Relaxed structures from a DFT study of the Σ9 (111)/(-1-15)[1-10] asymmetric tilt grain boundary in fluorite NiSi2

They can include metastable forms and reference structures, such as a clean host or a free molecule. Learned potentials proposed many of the starting structures, and made any amorphous part.

One form of the boundary (62 Ni and 124 Si atoms), relaxed in r2SCAN:
186
Lattice="7.6171 0 -0.0018 -1.9043 9.8949 -0.0008 0.0101 4.3663 32.49" pbc="T T T"
Ni -0.952 4.947 0
Ni 2.856 4.947 0
Ni 0.951 8.207 0.046
Ni 4.754 8.206 0.051
Si 2.857 0.559 0.711
Si 6.665 0.562 0.716
Si 0.953 3.861 0.794
Si 4.761 3.863 0.794
Si -0.952 7.124 0.838
Si 2.856 7.123 0.828
Si 0.953 1.684 2.287
Si 4.761 1.686 2.289
Si 2.856 4.956 2.339
Si 6.665 4.957 2.343
Si 0.951 8.217 2.369
Si 4.761 8.226 2.373
Ni 2.858 0.559 2.994
Ni 6.664 0.572 3.006
Ni 0.954 3.867 3.132
Ni 4.759 3.869 3.128
Ni -0.953 7.134 3.195
Ni 2.856 7.127 3.174
Si -0.953 9.405 3.838
Si 2.858 9.388 3.823
Si 2.858 2.728 3.912
Si 6.663 2.746 3.899
Si 0.959 6.046 4.01
Si 4.752 6.048 4.012
Si 0.969 10.454 5.345
Si 4.744 10.483 5.361
Si 1.015 3.843 5.474
Si 4.694 3.859 5.467
Si 2.855 7.178 5.509
Si -0.956 7.252 5.527
Ni 2.862 9.394 6.057
Ni -0.958 9.488 6.08
Ni 2.866 2.633 6.208
Ni 6.653 2.708 6.186
Ni 0.928 6.117 6.38
Ni 4.777 6.125 6.386
Si 6.658 4.961 6.768
Si 0.926 8.457 7.051
Si 4.787 8.459 7.056
Si 4.741 1.597 7.267
Si 0.975 1.657 7.314
Si 2.852 5.665 7.561
Si 2.867 3.428 8.294
Si 6.65 3.219 8.354
Ni -0.948 9.247 8.512
Ni 2.854 9.313 8.491
Si 0.647 5.341 8.713
Si 5.059 5.357 8.718
Si -0.954 7.138 9.362
Si 2.855 7.179 9.362
Ni 0.935 3.115 9.537
Ni 4.776 3.156 9.574
Si 0.963 8.953 9.736
Si 4.75 8.96 9.736
Si -0.954 10.77 10.21
Si 2.858 10.797 10.204
Ni 0.954 6.742 10.624
Ni 4.754 6.758 10.63
Si 2.854 2.733 10.782
Si 6.666 2.711 10.851
Si 0.956 4.542 11.365
Si 4.757 4.562 11.384
Ni 0.956 10.436 11.569
Ni 4.757 10.423 11.586
Si 2.853 6.358 11.862
Si 6.664 6.388 11.877
Si 0.951 8.252 12.368
Si 4.76 8.252 12.379
Ni 2.852 4.162 12.655
Ni 6.669 4.184 12.664
Si -0.949 10.065 12.848
Si 2.853 10.063 12.853
Si 2.858 1.973 13.399
Si 6.664 1.979 13.407
Ni -0.948 7.873 13.662
Ni 2.852 7.863 13.652
Si 0.953 3.817 13.929
Si 4.759 3.813 13.922
Si 2.853 5.663 14.434
Si 6.669 5.671 14.443
Ni -0.953 11.511 14.695
Ni 2.858 11.51 14.699
Si 0.954 7.502 14.95
Si 4.758 7.5 14.942
Si -0.949 9.326 15.475
Si 2.856 9.321 15.471
Ni 0.955 5.306 15.728
Ni 4.759 5.302 15.718
Si 0.953 11.156 15.99
Si 4.761 11.154 15.993
Si 0.954 3.103 16.497
Si 4.762 3.101 16.501
Ni 0.956 8.955 16.773
Ni 4.76 8.95 16.762
Si 2.859 4.936 17.02
Si 6.664 4.931 17.015
Si 0.957 6.757 17.548
Si 4.761 6.755 17.541
Ni 2.857 2.747 17.791
Ni 6.668 2.746 17.795
Si -0.954 8.586 18.047
Si 2.862 8.594 18.057
Si 0.956 10.444 18.568
Si 4.762 10.44 18.562
Ni 2.863 6.394 18.839
Ni 6.663 6.384 18.829
Si -0.949 12.278 19.084
Si 2.857 12.284 19.092
Si 2.862 4.193 19.638
Si 6.664 4.192 19.643
Ni -0.954 10.073 19.826
Ni 2.863 10.095 19.835
Si 0.955 6.005 20.112
Si 4.764 6.005 20.123
Si -0.949 7.869 20.614
Si 2.862 7.899 20.629
Ni 0.958 3.834 20.904
Ni 4.759 3.821 20.921
Si 0.958 9.695 21.107
Si 4.759 9.715 21.125
Si -0.951 11.546 21.64
Si 2.861 11.524 21.708
Ni 0.961 7.499 21.861
Ni 4.761 7.515 21.866
Si 2.858 3.46 22.286
Si 6.669 3.487 22.281
Si 0.965 5.297 22.755
Si 4.752 5.304 22.755
Ni 0.939 11.101 22.916
Ni 4.78 11.142 22.953
Si 2.86 7.078 23.128
Si 6.669 7.118 23.129
Si 0.656 8.9 23.772
Si 5.068 8.916 23.777
Ni 2.861 4.944 24
Ni 6.663 5.01 23.979
Si -0.935 11.038 24.136
Si 2.848 10.829 24.197
Si 2.863 8.591 24.929
Si 4.74 12.599 25.177
Si 0.974 12.66 25.223
Si 0.928 5.798 25.435
Si 4.789 5.8 25.439
Si -0.943 9.296 25.723
Ni 0.938 8.132 26.105
Ni 4.787 8.14 26.111
Ni -0.938 11.549 26.305
Ni 2.849 11.623 26.282
Ni 6.673 4.769 26.41
Ni 2.853 4.863 26.434
Si 6.671 7.005 26.964
Si 2.86 7.079 26.981
Si 1.021 10.398 27.024
Si 4.7 10.414 27.017
Si 0.971 3.773 27.129
Si 4.746 3.803 27.146
Si 0.963 8.209 28.479
Si 4.756 8.211 28.48
Si -0.948 11.511 28.592
Si 2.857 11.529 28.579
Si 2.857 4.868 28.667
Si 6.668 4.852 28.652
Ni 2.859 7.13 29.317
Ni 6.668 7.122 29.296
Ni 0.956 10.388 29.362
Ni 4.761 10.39 29.359
Ni -0.949 13.685 29.485
Ni 2.857 13.698 29.497
Si 0.954 6.031 30.117
Si 4.764 6.04 30.122
Si -0.95 9.3 30.148
Si 2.859 9.301 30.151
Si 0.954 12.571 30.202
Si 4.763 12.573 30.203
Si 2.859 7.134 31.662
Si 6.667 7.132 31.653
Si 0.954 10.394 31.697
Si 4.762 10.396 31.697
Si -0.95 13.695 31.774
Si 2.858 13.697 31.78
Ni 0.962 6.051 32.44
Ni 4.764 6.05 32.445

One form of the boundary (29 Ni and 58 Si atoms), relaxed in r2SCAN:
87
Lattice="3.8085 0 0 1.9043 9.8949 -0.006 -1.9043 -0.8668 30.3707" pbc="T T T"
Ni 0 0 0
Ni 1.904 3.269 -0.002
Ni 3.809 6.608 0.001
Si 1.904 5.499 0.747
Si 3.809 2.191 0.776
Si 3.809 8.801 0.8
Si 0 -0.004 2.349
Si 1.904 3.286 2.327
Si 3.809 6.614 2.329
Ni 1.904 5.498 3.047
Ni 3.809 2.196 3.098
Ni 3.809 8.793 3.149
Si 3.809 4.405 3.84
Si 1.904 1.116 3.922
Si 1.904 7.686 3.932
Si 1.904 5.511 5.385
Si 3.809 2.202 5.454
Si 3.809 8.847 5.514
Ni 3.809 4.425 6.099
Ni 1.904 1.173 6.209
Ni 1.904 7.694 6.245
Si 0 0.054 7.111
Si 1.904 3.328 7.075
Si 3.809 6.702 7.096
Si 3.809 4.632 8.329
Ni 1.904 0.403 8.563
Si 1.904 6.467 8.717
Si 3.809 8.198 9.278
Ni 1.904 4.161 9.461
Si 0 0.129 9.771
Si 1.904 1.94 10.23
Ni 1.904 7.774 10.576
Si 3.809 3.74 10.774
Si 1.904 5.569 11.33
Ni 0 1.584 11.616
Si 3.809 7.411 11.839
Si 1.904 9.28 12.342
Ni 3.809 5.198 12.607
Si 1.904 1.217 12.862
Si 0 3.022 13.415
Ni 3.809 8.9 13.63
Si 1.904 4.848 13.885
Si 3.809 6.699 14.39
Ni 1.904 2.668 14.707
Si 1.904 8.544 14.926
Si 1.904 0.466 15.444
Ni 1.904 6.341 15.663
Si 0 2.31 15.981
Si 1.904 4.162 16.485
Ni 0 0.11 16.74
Si 3.809 5.988 16.955
Si 1.904 7.793 17.508
Ni 0 3.812 17.763
Si 1.904 -0.271 18.028
Si 0 1.599 18.532
Ni 3.809 7.426 18.754
Si 1.904 3.441 19.041
Si 0 5.269 19.596
Ni 1.904 1.236 19.794
Si 1.904 7.07 20.14
Si 3.809 8.881 20.599
Ni 1.904 4.849 20.909
Si 0 0.812 21.093
Si 1.904 2.543 21.653
Ni 1.904 8.606 21.807
Si 0 4.377 22.042
Si 0 2.307 23.274
Si 1.904 5.682 23.295
Si 3.809 8.956 23.259
Ni 1.904 1.316 24.125
Ni 1.904 7.836 24.161
Ni 0 4.585 24.271
Si 0 0.163 24.857
Si 0 6.808 24.916
Si 1.904 3.499 24.985
Si 1.904 1.324 26.438
Si 1.904 7.893 26.448
Si 0 4.605 26.531
Ni 0 0.216 27.222
Ni 1.904 3.512 27.323
Ni 0 6.813 27.272
Si 0 2.396 28.041
Si 1.904 5.724 28.043
Si 3.809 9.013 28.022
Si 0 0.209 29.57
Si 1.904 3.51 29.623
Si 0 6.819 29.594

One form of the boundary (52 Ni and 104 Si atoms), relaxed in r2SCAN:
156
Lattice="7.6171 0 0.001 1.9043 9.8949 -0.0065 -0.0035 -4.0426 28.0409" pbc="T T T"
Si 1.905 2.225 0.74
Si 5.711 2.226 0.743
Si 3.81 5.493 0.784
Si 7.615 5.491 0.791
Si 1.903 8.779 0.834
Si 5.714 8.778 0.837
Ni 3.807 1.128 1.466
Ni 7.617 1.128 1.469
Ni 1.909 4.404 1.54
Ni 5.708 4.403 1.547
Ni 3.809 7.664 1.595
Ni 7.616 7.663 1.6
Si 1.905 0.02 2.248
Si 5.711 0.022 2.246
Si 7.618 3.31 2.33
Si 3.807 3.307 2.353
Si 1.905 6.578 2.391
Si 5.711 6.578 2.392
Si 3.809 1.16 3.873
Si 7.618 1.167 3.865
Si 1.918 4.401 3.937
Si 5.699 4.4 3.941
Si 3.808 7.704 3.969
Si 7.618 7.699 3.975
Ni 1.906 0.044 4.47
Ni 5.712 0.044 4.468
Ni 3.808 3.318 4.635
Ni 7.618 3.35 4.585
Ni 1.91 6.608 4.69
Ni 5.708 6.609 4.69
Si 1.904 8.939 5.298
Si 5.714 8.933 5.296
Si 1.909 2.165 5.491
Si 5.71 2.165 5.489
Si 3.809 5.44 5.594
Si 7.618 5.46 5.581
Ni 7.618 2.415 6.851
Si 1.92 6.525 7.008
Si 5.698 6.526 7.006
Si 3.808 -1.008 7.636
Si 7.618 -1.008 7.634
Ni 3.809 5.463 7.906
Ni 7.616 5.546 7.905
Si 1.867 1.622 8.014
Si 5.751 1.63 8.014
Si 3.81 3.207 8.46
Si 7.618 3.422 8.749
Ni 1.906 -0.557 8.888
Ni 5.711 -0.546 8.89
Si 1.913 5.197 9.156
Si 5.704 5.202 9.158
Si 3.811 7.097 9.547
Si 7.617 7.122 9.573
Ni 1.913 3.032 10.001
Ni 5.706 3.04 10.004
Si 3.809 -0.934 10.161
Si 7.617 -0.94 10.159
Si 1.904 0.845 10.673
Si 5.715 0.851 10.678
Ni 1.905 6.752 10.943
Ni 5.713 6.756 10.946
Si 3.81 2.697 11.193
Si 7.618 2.678 11.211
Si 1.917 4.559 11.707
Si 5.701 4.563 11.711
Ni 3.807 0.51 12.007
Ni 7.621 0.502 12.008
Si 3.809 6.396 12.194
Si 7.617 6.394 12.193
Si 3.809 -1.682 12.732
Si 7.618 -1.688 12.731
Ni 3.809 4.199 13.005
Ni 7.617 4.192 12.985
Si 5.712 0.151 13.247
Si 1.907 0.157 13.257
Si 3.807 2.003 13.763
Si 7.618 1.999 13.769
Ni 3.809 7.865 14.019
Ni 7.617 7.863 14.012
Si 1.903 3.835 14.269
Si 5.714 3.83 14.275
Si 3.81 5.682 14.791
Si 7.615 5.677 14.781
Ni 5.713 1.634 15.033
Ni 1.904 1.642 15.054
Si 1.904 7.521 15.307
Si 5.713 7.515 15.306
Si 1.904 -0.561 15.845
Si 5.713 -0.563 15.844
Ni 1.901 5.331 16.03
Ni 5.715 5.324 16.031
Si 3.821 1.27 16.327
Si 7.604 1.274 16.331
Si 5.712 3.136 16.845
Si 1.904 3.155 16.827
Ni 3.808 -0.923 17.092
Ni 7.616 -0.919 17.095
Si 3.807 4.982 17.36
Si 7.618 4.988 17.366
Si 1.904 6.774 17.879
Si 5.712 6.768 17.878
Ni 3.816 2.794 18.034
Ni 7.608 2.801 18.037
Si 1.905 -1.288 18.465
Si 5.711 -1.263 18.491
Si 3.818 0.631 18.88
Si 7.609 0.636 18.883
Ni 3.811 6.379 19.148
Ni 7.615 6.391 19.15
Si 1.904 2.412 19.29
Si 5.711 2.626 19.578
Si 3.771 4.204 20.024
Si 7.655 4.211 20.025
Ni 1.905 0.288 20.133
Ni 5.712 0.37 20.132
Si 1.903 6.841 20.404
Si 5.714 6.841 20.402
Si 3.824 -0.693 21.032
Si 7.601 -0.692 21.03
Ni 1.903 3.418 21.187
Si 5.713 0.393 22.444
Si 1.904 0.373 22.457
Si 3.811 3.668 22.549
Si 7.612 3.668 22.547
Si 3.808 -3.099 22.742
Si 7.617 -3.106 22.74
Ni 3.813 -0.776 23.349
Ni 7.611 -0.775 23.349
Ni 5.713 2.516 23.403
Ni 1.903 2.483 23.453
Ni 3.81 5.79 23.571
Ni 7.615 5.789 23.569
Si 1.904 -1.866 24.063
Si 5.713 -1.87 24.069
Si 3.822 1.434 24.098
Si 7.604 1.433 24.102
Si 1.904 4.666 24.174
Si 5.713 4.674 24.165
Si 3.81 -0.745 25.646
Si 7.616 -0.744 25.647
Si 1.904 2.523 25.708
Si 5.714 2.526 25.685
Si 3.811 5.811 25.792
Si 7.617 5.813 25.79
Ni 1.905 -1.83 26.438
Ni 5.713 -1.83 26.443
Ni 3.814 1.43 26.491
Ni 7.613 1.429 26.498
Ni 1.905 4.705 26.57
Ni 5.714 4.705 26.572
Si 3.808 -2.945 27.201
Si 7.618 -2.946 27.205
Si 1.907 0.342 27.247
Si 5.711 0.341 27.254
Si 3.811 3.608 27.295
Si 7.616 3.608 27.298
